Relaxed crystal structures

GaN (Fm-3m), no spin, relaxed in r2SCAN:
{"group": "Fm-3m", "cell": {"a": 4.217}, "sites": [["Ga", "4a", 0, 0, 0], ["N", "4b", 0.5, 0.5, 0.5]]}

AlN (Fm-3m), no spin, relaxed in r2SCAN:
{"group": "Fm-3m", "cell": {"a": 4.038}, "sites": [["Al", "4a", 0, 0, 0], ["N", "4b", 0.5, 0.5, 0.5]]}
